Relaxed structures from a DFT study of SiH3(NEt2) adsorbed on Ir(111), with a quarter layer of O in fcc hollows (2×2)

They can include metastable forms and reference structures, such as a clean host or a free molecule. Learned potentials proposed many of the starting structures, and made any amorphous part.

A slab (C4H13Ir64NO4Si), relaxed in r2SCAN+rVV10 with the first 32 atoms held:
87
Lattice="10.8437 0 0 -5.4218 9.3909 0 0 0 29" pbc="T T F"
Ir 0 1.565 5
Ir 2.711 1.565 5
Ir 5.422 1.565 5
Ir 8.133 1.565 5
Ir -1.355 3.913 5
Ir 1.355 3.913 5
Ir 4.066 3.913 5
Ir 6.777 3.913 5
Ir -2.711 6.261 5
Ir 0 6.261 5
Ir 2.711 6.261 5
Ir 5.422 6.261 5
Ir -4.066 8.608 5
Ir -1.355 8.608 5
Ir 1.355 8.608 5
Ir 4.066 8.608 5
Ir 1.355 0.783 7.213
Ir 4.066 0.783 7.213
Ir 6.777 0.783 7.213
Ir 9.488 0.783 7.213
Ir 0 3.13 7.213
Ir 2.711 3.13 7.213
Ir 5.422 3.13 7.213
Ir 8.133 3.13 7.213
Ir -1.355 5.478 7.213
Ir 1.355 5.478 7.213
Ir 4.066 5.478 7.213
Ir 6.777 5.478 7.213
Ir -2.711 7.826 7.213
Ir 0 7.826 7.213
Ir 2.711 7.826 7.213
Ir 5.422 7.826 7.213
Ir -1.347 2.346 9.382
Ir 1.357 2.336 9.413
Ir 4.064 2.345 9.382
Ir 6.781 2.344 9.388
Ir -2.706 4.697 9.383
Ir 0 4.691 9.379
Ir 2.717 4.689 9.376
Ir 5.422 4.696 9.385
Ir -1.359 7.044 9.398
Ir 1.357 7.044 9.378
Ir 4.074 7.045 9.399
Ir -4.064 7.057 9.396
Ir -5.41 9.383 9.394
Ir -2.715 9.385 9.389
Ir 0.002 9.382 9.379
Ir 2.716 9.382 9.383
Ir 0.013 1.635 11.642
Ir 2.691 1.623 11.634
Ir 5.487 1.593 11.622
Ir 8.068 1.595 11.624
Ir 6.777 3.82 11.62
Ir -1.357 3.918 11.558
Ir 1.353 3.888 11.62
Ir 4.068 3.911 11.559
Ir -2.65 6.292 11.627
Ir -0.045 6.286 11.632
Ir 2.754 6.281 11.628
Ir 5.355 6.286 11.621
Ir -1.348 8.545 11.62
Ir 4.048 8.537 11.637
Ir 1.354 8.603 11.554
Ir -4.072 8.571 11.777
H 1.374 0.728 12.653
O 4.118 0.783 12.841
O 9.435 0.783 12.845
O 6.777 5.423 12.808
O 1.356 5.49 12.869
Si -4.283 8.309 14.183
H -2.332 6.091 14.481
H -0.967 8.211 14.466
H 6.203 6.925 14.556
H -5.333 9.251 14.649
H 1.997 1.411 14.863
N -2.892 8.784 15.089
H 3.682 1.133 15.253
C -1.678 8.003 15.284
C -1.901 6.508 15.394
C 2.665 0.798 15.477
H -0.943 6.011 15.556
H -2.57 6.268 16.222
H -1.196 8.367 16.199
C 2.336 1.012 16.95
H 1.301 0.731 17.152
H 2.471 2.061 17.219
H 2.984 0.41 17.589

A slab (C4H13Ir64NO4Si), relaxed in r2SCAN+rVV10 with the first 32 atoms held:
87
Lattice="10.8437 0 0 -5.4218 9.3909 0 0 0 29" pbc="T T F"
Ir 0 1.565 5
Ir 2.711 1.565 5
Ir 5.422 1.565 5
Ir 8.133 1.565 5
Ir -1.355 3.913 5
Ir 1.355 3.913 5
Ir 4.066 3.913 5
Ir 6.777 3.913 5
Ir -2.711 6.261 5
Ir 0 6.261 5
Ir 2.711 6.261 5
Ir 5.422 6.261 5
Ir -4.066 8.608 5
Ir -1.355 8.608 5
Ir 1.355 8.608 5
Ir 4.066 8.608 5
Ir 1.355 0.783 7.213
Ir 4.066 0.783 7.213
Ir 6.777 0.783 7.213
Ir 9.488 0.783 7.213
Ir 0 3.13 7.213
Ir 2.711 3.13 7.213
Ir 5.422 3.13 7.213
Ir 8.133 3.13 7.213
Ir -1.355 5.478 7.213
Ir 1.355 5.478 7.213
Ir 4.066 5.478 7.213
Ir 6.777 5.478 7.213
Ir -2.711 7.826 7.213
Ir 0 7.826 7.213
Ir 2.711 7.826 7.213
Ir 5.422 7.826 7.213
Ir -1.347 2.345 9.383
Ir 1.357 2.336 9.413
Ir 4.064 2.345 9.382
Ir 6.781 2.343 9.388
Ir -2.706 4.697 9.383
Ir 0 4.691 9.379
Ir 2.717 4.689 9.376
Ir 5.422 4.696 9.385
Ir -1.359 7.044 9.398
Ir 1.357 7.044 9.378
Ir 4.074 7.045 9.399
Ir -4.065 7.057 9.396
Ir -5.41 9.383 9.395
Ir -2.715 9.385 9.389
Ir 0.002 9.382 9.378
Ir 2.716 9.382 9.383
Ir 0.013 1.635 11.642
Ir 2.691 1.622 11.635
Ir 5.487 1.593 11.621
Ir 8.068 1.595 11.625
Ir 6.777 3.819 11.62
Ir -1.358 3.918 11.558
Ir 1.353 3.888 11.62
Ir 4.068 3.91 11.559
Ir -2.65 6.292 11.626
Ir -0.046 6.286 11.632
Ir 2.754 6.281 11.628
Ir 5.354 6.285 11.62
Ir -1.348 8.544 11.62
Ir 4.048 8.537 11.637
Ir 1.354 8.602 11.554
Ir -4.072 8.571 11.777
H 1.378 0.726 12.655
O 4.119 0.782 12.84
O 9.435 0.783 12.845
O 6.777 5.423 12.807
O 1.356 5.49 12.869
Si -4.289 8.307 14.182
H -0.993 8.115 14.415
H -2.404 6.03 14.511
H 6.167 6.928 14.55
H -5.318 9.269 14.653
H 2.027 1.384 14.9
N -2.885 8.747 15.087
H 3.717 1.078 15.249
C -1.684 7.941 15.259
C -1.938 6.454 15.402
C 2.7 0.753 15.491
H -0.987 5.938 15.549
H -1.165 8.31 16.15
H -2.589 6.245 16.253
C 2.407 0.95 16.973
H 1.371 0.69 17.194
H 2.574 1.991 17.258
H 3.055 0.323 17.587

A slab (C4H13Ir64NO4Si), relaxed in r2SCAN+rVV10 with the first 32 atoms held:
87
Lattice="10.8437 0 0 -5.4218 9.3909 0 0 0 29" pbc="T T F"
Ir 0 1.565 5
Ir 2.711 1.565 5
Ir 5.422 1.565 5
Ir 8.133 1.565 5
Ir -1.355 3.913 5
Ir 1.355 3.913 5
Ir 4.066 3.913 5
Ir 6.777 3.913 5
Ir -2.711 6.261 5
Ir 0 6.261 5
Ir 2.711 6.261 5
Ir 5.422 6.261 5
Ir -4.066 8.608 5
Ir -1.355 8.608 5
Ir 1.355 8.608 5
Ir 4.066 8.608 5
Ir 1.355 0.783 7.213
Ir 4.066 0.783 7.213
Ir 6.777 0.783 7.213
Ir 9.488 0.783 7.213
Ir 0 3.13 7.213
Ir 2.711 3.13 7.213
Ir 5.422 3.13 7.213
Ir 8.133 3.13 7.213
Ir -1.355 5.478 7.213
Ir 1.355 5.478 7.213
Ir 4.066 5.478 7.213
Ir 6.777 5.478 7.213
Ir -2.711 7.826 7.213
Ir 0 7.826 7.213
Ir 2.711 7.826 7.213
Ir 5.422 7.826 7.213
Ir -1.35 2.349 9.383
Ir 1.359 2.344 9.398
Ir 6.782 2.345 9.403
Ir 4.071 2.35 9.38
Ir -2.703 4.693 9.379
Ir 0.001 4.692 9.384
Ir 2.719 4.691 9.379
Ir 5.422 4.691 9.381
Ir -4.063 7.05 9.399
Ir -1.355 7.043 9.401
Ir 1.358 7.044 9.383
Ir 4.072 7.042 9.398
Ir -5.414 9.386 9.388
Ir -2.713 9.387 9.395
Ir 0.006 9.386 9.378
Ir 2.712 9.385 9.383
Ir 0.058 1.609 11.621
Ir 2.659 1.607 11.622
Ir 5.477 1.595 11.635
Ir 8.075 1.597 11.635
Ir 6.779 3.847 11.635
Ir -1.354 3.911 11.561
Ir 1.357 3.855 11.631
Ir 4.068 3.911 11.561
Ir -2.654 6.284 11.626
Ir -0.054 6.292 11.637
Ir 2.76 6.287 11.627
Ir 5.362 6.283 11.621
Ir -1.348 8.546 11.624
Ir 4.055 8.537 11.621
Ir -4.071 8.607 11.623
Ir 1.357 8.607 11.56
O 4.062 0.783 12.849
O 9.497 0.774 12.839
O 6.775 5.475 12.848
O 1.356 5.478 12.851
H -4.203 8.622 13.444
H 2.097 0.476 14.397
H 4.997 6.708 14.433
H -2.088 7.795 14.405
H 0.4 2.322 14.607
H 3.609 7.783 14.608
C -3.871 8.949 14.614
H -3.451 6.849 14.996
C -2.965 7.822 15.052
C 4.355 7.209 15.161
H 9.115 1.371 15.432
N -5 9.205 15.382
Si -0.257 1.418 15.577
H 3.84 6.439 15.74
H -2.638 8.003 16.08
C 5.163 8.11 16.081
H 5.898 7.527 16.641
H 4.5 8.567 16.823
H 0.043 1.861 16.967

A slab (C4H13Ir64NO4Si), relaxed in r2SCAN+rVV10 with the first 32 atoms held:
87
Lattice="10.8437 0 0 -5.4218 9.3909 0 0 0 29" pbc="T T F"
Ir 0 1.565 5
Ir 2.711 1.565 5
Ir 5.422 1.565 5
Ir 8.133 1.565 5
Ir -1.355 3.913 5
Ir 1.355 3.913 5
Ir 4.066 3.913 5
Ir 6.777 3.913 5
Ir -2.711 6.261 5
Ir 0 6.261 5
Ir 2.711 6.261 5
Ir 5.422 6.261 5
Ir -4.066 8.608 5
Ir -1.355 8.608 5
Ir 1.355 8.608 5
Ir 4.066 8.608 5
Ir 1.355 0.783 7.213
Ir 4.066 0.783 7.213
Ir 6.777 0.783 7.213
Ir 9.488 0.783 7.213
Ir 0 3.13 7.213
Ir 2.711 3.13 7.213
Ir 5.422 3.13 7.213
Ir 8.133 3.13 7.213
Ir -1.355 5.478 7.213
Ir 1.355 5.478 7.213
Ir 4.066 5.478 7.213
Ir 6.777 5.478 7.213
Ir -2.711 7.826 7.213
Ir 0 7.826 7.213
Ir 2.711 7.826 7.213
Ir 5.422 7.826 7.213
Ir 0.004 0.01 9.387
Ir 8.137 0.008 9.406
Ir -1.35 2.337 9.434
Ir 1.37 2.344 9.418
Ir 4.067 2.344 9.378
Ir 6.787 2.34 9.442
Ir -2.702 4.681 9.377
Ir 0 4.681 9.383
Ir 2.709 4.685 9.373
Ir 5.426 4.688 9.374
Ir -1.352 7.038 9.405
Ir 1.358 7.043 9.381
Ir 4.069 7.032 9.401
Ir -4.062 7.051 9.384
Ir -2.714 9.388 9.383
Ir 0.008 9.387 9.373
Ir 1.368 8.611 11.549
Ir 4.059 8.563 11.542
Ir 5.413 1.578 11.59
Ir -1.369 3.908 11.569
Ir 1.359 3.913 11.598
Ir 4.063 3.918 11.557
Ir 6.751 3.903 11.587
Ir -2.668 6.288 11.625
Ir -0.056 6.289 11.64
Ir 2.747 6.269 11.626
Ir 5.372 6.277 11.631
Ir -4.094 8.596 11.552
Ir -1.354 8.553 11.632
Ir -0.03 1.562 11.737
Ir 2.697 1.598 11.659
Ir 8.089 1.569 11.708
H 1.331 1.489 12.819
O 4.101 0.739 12.907
O 1.342 5.509 12.889
O 6.783 5.498 12.882
Si 9.994 1.273 13.891
N 8.171 1.491 13.942
H 5.781 2.979 13.965
H 5.154 8.49 14.024
H 2.32 8.83 13.974
H 8.292 3.582 14.12
H 6.35 0.487 14.255
C 7.405 0.337 14.504
O 4.929 9.227 14.608
C 7.829 2.758 14.673
H -0.38 2.3 14.854
C 6.355 3.032 14.892
H 6.251 4.046 15.279
H 5.902 2.344 15.606
H 8.334 2.715 15.644
C 7.576 0.119 16.001
H 1.6 8.609 16.274
H 3.199 9.353 16.262
H 7.177 0.941 16.594

A slab (C4H13Ir64NO4Si), relaxed in r2SCAN+rVV10 with the first 32 atoms held:
87
Lattice="10.8437 0 0 -5.4218 9.3909 0 0 0 29" pbc="T T F"
Ir 0 1.565 5
Ir 2.711 1.565 5
Ir 5.422 1.565 5
Ir 8.133 1.565 5
Ir -1.355 3.913 5
Ir 1.355 3.913 5
Ir 4.066 3.913 5
Ir 6.777 3.913 5
Ir -2.711 6.261 5
Ir 0 6.261 5
Ir 2.711 6.261 5
Ir 5.422 6.261 5
Ir -4.066 8.608 5
Ir -1.355 8.608 5
Ir 1.355 8.608 5
Ir 4.066 8.608 5
Ir 1.355 0.783 7.213
Ir 4.066 0.783 7.213
Ir 6.777 0.783 7.213
Ir 9.488 0.783 7.213
Ir 0 3.13 7.213
Ir 2.711 3.13 7.213
Ir 5.422 3.13 7.213
Ir 8.133 3.13 7.213
Ir -1.355 5.478 7.213
Ir 1.355 5.478 7.213
Ir 4.066 5.478 7.213
Ir 6.777 5.478 7.213
Ir -2.711 7.826 7.213
Ir 0 7.826 7.213
Ir 2.711 7.826 7.213
Ir 5.422 7.826 7.213
Ir 1.36 2.345 9.401
Ir 4.071 2.349 9.382
Ir 6.78 2.343 9.399
Ir -1.351 2.35 9.38
Ir -2.703 4.691 9.379
Ir 0 4.691 9.381
Ir 2.719 4.693 9.379
Ir 5.422 4.692 9.383
Ir -4.063 7.044 9.383
Ir -1.35 7.041 9.398
Ir 1.359 7.049 9.399
Ir 4.067 7.043 9.401
Ir -5.415 9.386 9.378
Ir -2.709 9.385 9.382
Ir 0.009 9.385 9.389
Ir 2.71 9.386 9.395
Ir 0.058 1.597 11.632
Ir 2.651 1.6 11.633
Ir 5.482 1.609 11.626
Ir 8.081 1.609 11.619
Ir 1.357 3.847 11.634
Ir -1.353 3.912 11.561
Ir 4.069 3.91 11.561
Ir 6.779 3.856 11.631
Ir -2.661 6.289 11.63
Ir -0.062 6.286 11.626
Ir 2.769 6.283 11.625
Ir 5.368 6.291 11.637
Ir -1.365 8.538 11.619
Ir 4.076 8.544 11.624
Ir -4.065 8.608 11.559
Ir 1.354 8.609 11.624
O 4.069 0.779 12.831
O 9.489 0.785 12.845
O 1.351 5.474 12.845
O 6.778 5.478 12.852
H 1.26 8.637 13.449
H 7.853 0.276 14.348
H 3.121 7.357 14.431
H -0.667 7.177 14.499
H -1.852 8.477 14.62
C 1.679 8.921 14.599
H 6.957 2.465 14.754
H 4.521 2.246 14.955
H 1.589 6.798 15.091
C 2.293 7.628 15.087
C -1.212 7.812 15.201
N 6.079 0.089 15.36
Si 5.84 1.82 15.479
H -1.846 7.166 15.813
H 2.679 7.778 16.099
C -0.266 8.605 16.09
H 0.315 7.928 16.724
H -0.844 9.241 16.767
H 5.884 2.157 16.927

A slab (C4H13Ir64NO4Si), relaxed in r2SCAN+rVV10 with the first 32 atoms held:
87
Lattice="10.8437 0 0 -5.4218 9.3909 0 0 0 29" pbc="T T F"
Ir 0 1.565 5
Ir 2.711 1.565 5
Ir 5.422 1.565 5
Ir 8.133 1.565 5
Ir -1.355 3.913 5
Ir 1.355 3.913 5
Ir 4.066 3.913 5
Ir 6.777 3.913 5
Ir -2.711 6.261 5
Ir 0 6.261 5
Ir 2.711 6.261 5
Ir 5.422 6.261 5
Ir -4.066 8.608 5
Ir -1.355 8.608 5
Ir 1.355 8.608 5
Ir 4.066 8.608 5
Ir 1.355 0.783 7.213
Ir 4.066 0.783 7.213
Ir 6.777 0.783 7.213
Ir 9.488 0.783 7.213
Ir 0 3.13 7.213
Ir 2.711 3.13 7.213
Ir 5.422 3.13 7.213
Ir 8.133 3.13 7.213
Ir -1.355 5.478 7.213
Ir 1.355 5.478 7.213
Ir 4.066 5.478 7.213
Ir 6.777 5.478 7.213
Ir -2.711 7.826 7.213
Ir 0 7.826 7.213
Ir 2.711 7.826 7.213
Ir 5.422 7.826 7.213
Ir 0.008 0.005 9.378
Ir 8.133 0 9.386
Ir 1.355 2.331 9.4
Ir 6.782 2.348 9.401
Ir -1.349 2.354 9.389
Ir 4.064 2.35 9.381
Ir -2.696 4.693 9.387
Ir 0 4.692 9.437
Ir 2.702 4.688 9.382
Ir 5.423 4.687 9.386
Ir -4.054 7.039 9.382
Ir -1.339 7.028 9.449
Ir 1.348 7.035 9.409
Ir 4.077 7.042 9.404
Ir -2.707 9.387 9.385
Ir 0.001 9.384 9.376
Ir 2.746 6.273 11.541
Ir 0.038 1.558 11.62
Ir 2.67 1.586 11.633
Ir 5.452 1.601 11.619
Ir 8.063 1.589 11.63
Ir -1.378 3.913 11.608
Ir 1.353 3.901 11.633
Ir 4.028 3.931 11.559
Ir 6.75 3.86 11.627
Ir -2.704 6.296 11.612
Ir 5.382 6.29 11.635
Ir -4.069 8.609 11.563
Ir -1.377 8.575 11.618
Ir 1.352 8.598 11.55
Ir 4.081 8.567 11.623
Ir 0.016 6.279 11.71
O 4.081 0.791 12.88
O 9.456 0.782 12.87
O 6.759 5.463 12.881
H -1.611 3.783 13.166
H 0.96 8.892 13.586
Si 0.926 4.336 13.873
N 0.293 6.088 13.925
H 2.279 6.781 13.97
H -1.692 5.516 14.25
H 3.108 4.303 14.388
H -1.412 7.237 14.394
C 1.353 6.953 14.534
C 1.071 8.431 14.592
H -0.077 3.58 14.653
C -1.002 6.257 14.655
O 2.259 4.262 14.841
H 0.152 8.686 15.12
H 1.912 8.941 15.063
H 1.544 6.575 15.541
C -0.901 6.1 16.165
H -0.403 5.169 16.442
H -1.913 6.07 16.573
H -0.377 6.928 16.642

A slab (C4H13Ir64NO4Si), relaxed in rev-vdW-DF2 with the first 32 atoms held:
87
Lattice="10.9141 0 0 -5.4571 9.4519 0 0 0 29.1885" pbc="T T F"
Ir 0 1.575 5.033
Ir 2.729 1.575 5.033
Ir 5.457 1.575 5.033
Ir 8.186 1.575 5.033
Ir -1.364 3.938 5.033
Ir 1.364 3.938 5.033
Ir 4.092 3.938 5.033
Ir 6.821 3.938 5.033
Ir -2.729 6.302 5.033
Ir 0 6.302 5.033
Ir 2.729 6.302 5.033
Ir 5.457 6.302 5.033
Ir -4.092 8.664 5.033
Ir -1.364 8.664 5.033
Ir 1.364 8.664 5.033
Ir 4.092 8.664 5.033
Ir 1.364 0.788 7.26
Ir 4.092 0.788 7.26
Ir 6.821 0.788 7.26
Ir 9.55 0.788 7.26
Ir 0 3.15 7.26
Ir 2.729 3.15 7.26
Ir 5.457 3.15 7.26
Ir 8.186 3.15 7.26
Ir -1.364 5.514 7.26
Ir 1.364 5.514 7.26
Ir 4.092 5.514 7.26
Ir 6.821 5.514 7.26
Ir -2.729 7.877 7.26
Ir 0 7.877 7.26
Ir 2.729 7.877 7.26
Ir 5.457 7.877 7.26
Ir -1.361 2.365 9.442
Ir 4.097 2.364 9.444
Ir -2.723 4.723 9.441
Ir 0 4.723 9.443
Ir 2.734 4.724 9.441
Ir 5.458 4.724 9.445
Ir -4.091 7.09 9.445
Ir -5.452 9.448 9.44
Ir -2.728 9.447 9.444
Ir 0.008 9.447 9.449
Ir 1.368 2.36 9.471
Ir 6.825 2.36 9.466
Ir -1.359 7.088 9.466
Ir 1.367 7.096 9.459
Ir 4.093 7.089 9.469
Ir 2.726 9.448 9.456
Ir -1.363 3.937 11.636
Ir 4.094 3.937 11.635
Ir -4.092 8.664 11.634
Ir 0.05 1.603 11.707
Ir 2.676 1.605 11.709
Ir 5.508 1.616 11.694
Ir 8.139 1.614 11.694
Ir 1.365 3.879 11.708
Ir 6.823 3.886 11.703
Ir -2.684 6.327 11.7
Ir -0.055 6.322 11.696
Ir 2.781 6.322 11.697
Ir 5.407 6.33 11.71
Ir -1.375 8.602 11.693
Ir 4.1 8.608 11.697
Ir 1.36 8.664 11.696
O 4.102 0.782 12.936
O 9.546 0.788 12.944
O 1.362 5.511 12.943
O 6.823 5.513 12.945
H 1.257 8.697 13.558
H 7.677 0.418 14.53
H 3.311 7.704 14.519
H -0.542 6.875 14.563
H 6.133 2.37 14.725
C 1.604 8.984 14.738
H -1.865 8.046 14.753
H 1.883 6.847 15.127
C 2.436 7.794 15.177
C -1.144 7.423 15.303
H 3.911 1.594 15.518
N 0.491 9.318 15.512
Si 5.387 1.529 15.698
H -1.704 6.683 15.895
H 2.786 7.955 16.209
C -0.267 8.273 16.216
H 0.432 7.636 16.782
H -0.898 8.78 16.966
H 5.7 1.952 17.099

A slab (C4H13Ir64NO4Si), relaxed in vdW-DF2 with the first 32 atoms held:
87
Lattice="11.2731 0 0 -5.6365 9.7628 0 0 0 30.1484" pbc="T T F"
Ir 0 1.627 5.198
Ir 2.818 1.627 5.198
Ir 5.637 1.627 5.198
Ir 8.455 1.627 5.198
Ir -1.409 4.068 5.198
Ir 1.409 4.068 5.198
Ir 4.227 4.068 5.198
Ir 7.045 4.068 5.198
Ir -2.818 6.509 5.198
Ir 0 6.509 5.198
Ir 2.818 6.509 5.198
Ir 5.637 6.509 5.198
Ir -4.227 8.949 5.198
Ir -1.409 8.949 5.198
Ir 1.409 8.949 5.198
Ir 4.227 8.949 5.198
Ir 1.409 0.814 7.499
Ir 4.227 0.814 7.499
Ir 7.045 0.814 7.499
Ir 9.864 0.814 7.499
Ir 0 3.254 7.499
Ir 2.818 3.254 7.499
Ir 5.637 3.254 7.499
Ir 8.455 3.254 7.499
Ir -1.409 5.695 7.499
Ir 1.409 5.695 7.499
Ir 4.227 5.695 7.499
Ir 7.045 5.695 7.499
Ir -2.818 8.136 7.499
Ir 0 8.136 7.499
Ir 2.818 8.136 7.499
Ir 5.637 8.136 7.499
Ir -1.407 2.443 9.744
Ir 4.229 2.442 9.745
Ir -2.811 4.877 9.74
Ir 0 4.879 9.744
Ir 2.826 4.878 9.74
Ir 5.637 4.88 9.745
Ir -4.226 7.322 9.745
Ir -5.629 9.758 9.739
Ir -2.818 9.76 9.745
Ir 0.009 9.757 9.749
Ir 1.41 2.441 9.772
Ir 7.046 2.44 9.766
Ir -1.408 7.321 9.766
Ir 1.411 7.326 9.757
Ir 4.226 7.323 9.768
Ir 2.817 9.761 9.755
Ir -1.407 4.067 12.006
Ir 4.229 4.065 12.005
Ir -4.226 8.949 12.005
Ir 1.409 8.948 12.047
Ir 0.09 1.681 12.114
Ir 2.713 1.688 12.114
Ir 5.733 1.691 12.103
Ir 8.358 1.696 12.101
Ir 1.407 3.962 12.115
Ir 7.046 3.971 12.111
Ir -2.734 6.558 12.11
Ir -0.106 6.561 12.108
Ir 2.915 6.556 12.104
Ir 5.542 6.563 12.115
Ir -1.418 8.837 12.095
Ir 4.236 8.841 12.102
O 4.227 0.814 13.235
O 9.856 0.813 13.251
O 1.405 5.699 13.251
O 7.043 5.696 13.266
H 1.375 9.011 14.273
H 8.265 0.153 15.125
H 3.212 7.57 15.155
H -0.738 7.698 15.198
C 1.821 9.21 15.321
H -1.75 9.137 15.373
H 5.182 2.345 15.462
H 7.584 2.411 15.759
H 1.664 7.072 15.828
C 2.403 7.875 15.82
C -1.207 8.367 15.923
N 6.492 0.079 16.195
Si 6.322 1.831 16.262
H -1.925 7.779 16.502
H 2.809 7.998 16.827
C -0.164 8.994 16.868
H 0.343 8.207 17.434
H -0.674 9.624 17.603
H 6.082 2.2 17.677

A slab (C4H13Ir64NO4Si), relaxed in rev-vdW-DF2 with the first 32 atoms held:
87
Lattice="10.9141 0 0 -5.4571 9.4519 0 0 0 29.1885" pbc="T T F"
Ir 0 1.575 5.033
Ir 2.729 1.575 5.033
Ir 5.457 1.575 5.033
Ir 8.186 1.575 5.033
Ir -1.364 3.938 5.033
Ir 1.364 3.938 5.033
Ir 4.092 3.938 5.033
Ir 6.821 3.938 5.033
Ir -2.729 6.302 5.033
Ir 0 6.302 5.033
Ir 2.729 6.302 5.033
Ir 5.457 6.302 5.033
Ir -4.092 8.664 5.033
Ir -1.364 8.664 5.033
Ir 1.364 8.664 5.033
Ir 4.092 8.664 5.033
Ir 1.364 0.788 7.26
Ir 4.092 0.788 7.26
Ir 6.821 0.788 7.26
Ir 9.55 0.788 7.26
Ir 0 3.15 7.26
Ir 2.729 3.15 7.26
Ir 5.457 3.15 7.26
Ir 8.186 3.15 7.26
Ir -1.364 5.514 7.26
Ir 1.364 5.514 7.26
Ir 4.092 5.514 7.26
Ir 6.821 5.514 7.26
Ir -2.729 7.877 7.26
Ir 0 7.877 7.26
Ir 2.729 7.877 7.26
Ir 5.457 7.877 7.26
Ir 0.006 0.005 9.44
Ir 8.185 0 9.445
Ir 4.09 2.366 9.444
Ir -2.715 4.724 9.449
Ir 2.718 4.719 9.443
Ir 5.458 4.719 9.447
Ir -4.081 7.085 9.444
Ir -2.725 9.449 9.447
Ir 0 9.446 9.437
Ir 1.363 2.347 9.466
Ir -1.359 2.37 9.451
Ir 6.825 2.364 9.468
Ir 0 4.725 9.498
Ir -1.349 7.075 9.514
Ir 1.356 7.08 9.469
Ir 4.104 7.089 9.468
Ir 4.054 3.957 11.634
Ir 2.76 6.313 11.618
Ir -4.097 8.666 11.638
Ir 1.361 8.654 11.621
Ir 0.034 1.567 11.692
Ir 2.691 1.595 11.705
Ir 5.485 1.61 11.692
Ir 8.121 1.595 11.703
Ir -1.387 3.939 11.678
Ir 1.362 3.929 11.705
Ir 6.793 3.889 11.699
Ir -2.724 6.336 11.684
Ir 5.42 6.329 11.707
Ir -1.385 8.635 11.692
Ir 4.106 8.626 11.695
Ir 0.018 6.321 11.79
O 4.107 0.797 12.971
O 9.517 0.785 12.962
O 6.802 5.499 12.972
H -1.618 3.804 13.252
H 0.984 8.939 13.709
Si 0.928 4.354 13.963
N 0.293 6.12 14.024
H 2.285 6.821 14.067
H -1.704 5.542 14.332
H 3.126 4.299 14.474
H -1.422 7.272 14.496
C 1.355 6.985 14.642
H -0.084 3.593 14.743
C 1.07 8.467 14.72
C -1.011 6.282 14.752
O 2.271 4.268 14.938
H 0.136 8.718 15.241
H 1.911 8.972 15.217
H 1.553 6.592 15.652
C -0.926 6.109 16.266
H -0.444 5.161 16.544
H -1.951 6.094 16.665
H -0.39 6.93 16.761

A slab (C4H13Ir64NO4Si), relaxed in vdW-DF2 with the first 32 atoms held:
87
Lattice="11.2731 0 0 -5.6365 9.7628 0 0 0 30.1484" pbc="T T F"
Ir 0 1.627 5.198
Ir 2.818 1.627 5.198
Ir 5.637 1.627 5.198
Ir 8.455 1.627 5.198
Ir -1.409 4.068 5.198
Ir 1.409 4.068 5.198
Ir 4.227 4.068 5.198
Ir 7.045 4.068 5.198
Ir -2.818 6.509 5.198
Ir 0 6.509 5.198
Ir 2.818 6.509 5.198
Ir 5.637 6.509 5.198
Ir -4.227 8.949 5.198
Ir -1.409 8.949 5.198
Ir 1.409 8.949 5.198
Ir 4.227 8.949 5.198
Ir 1.409 0.814 7.499
Ir 4.227 0.814 7.499
Ir 7.045 0.814 7.499
Ir 9.864 0.814 7.499
Ir 0 3.254 7.499
Ir 2.818 3.254 7.499
Ir 5.637 3.254 7.499
Ir 8.455 3.254 7.499
Ir -1.409 5.695 7.499
Ir 1.409 5.695 7.499
Ir 4.227 5.695 7.499
Ir 7.045 5.695 7.499
Ir -2.818 8.136 7.499
Ir 0 8.136 7.499
Ir 2.818 8.136 7.499
Ir 5.637 8.136 7.499
Ir 0.009 0.009 9.744
Ir 8.456 0.004 9.744
Ir 4.222 2.443 9.744
Ir 2.802 4.87 9.74
Ir 5.637 4.877 9.749
Ir -4.212 7.318 9.748
Ir -0.001 9.756 9.735
Ir 2.822 -0.001 9.753
Ir -1.404 2.447 9.755
Ir 1.404 2.432 9.771
Ir 7.045 2.444 9.771
Ir -2.803 4.879 9.752
Ir -0.004 4.876 9.808
Ir -1.394 7.306 9.82
Ir 1.394 7.31 9.763
Ir 4.239 7.327 9.768
Ir 4.175 4.094 12.002
Ir 2.848 6.527 11.986
Ir 1.408 8.93 11.98
Ir -4.232 8.953 12.01
Ir 0.08 1.65 12.092
Ir 2.716 1.696 12.12
Ir 5.692 1.679 12.098
Ir 8.323 1.671 12.114
Ir 7.005 3.966 12.109
Ir -1.436 4.061 12.056
Ir -2.762 6.576 12.095
Ir 5.537 6.568 12.117
Ir -1.429 8.864 12.101
Ir 4.232 8.856 12.101
Ir 1.4 4.075 12.154
Ir 0.008 6.544 12.204
O 4.225 0.827 13.281
O 9.819 0.821 13.266
O 7.027 5.683 13.276
H -1.62 3.934 13.647
H 0.601 9.156 14.445
Si 1.065 4.547 14.46
N 0.324 6.278 14.586
H 2.229 7.21 14.626
H -1.659 5.587 14.85
H 3.297 4.613 14.97
H -1.465 7.309 15.102
H 0.117 3.708 15.217
C 1.321 7.241 15.23
C -1.016 6.335 15.307
O 2.441 4.512 15.412
C 0.867 8.694 15.398
H 1.698 9.264 15.819
H 0.011 8.8 16.066
H 1.584 6.828 16.207
C -0.952 6.09 16.828
H -0.47 5.14 17.066
H -1.976 6.05 17.207
H -0.432 6.886 17.362
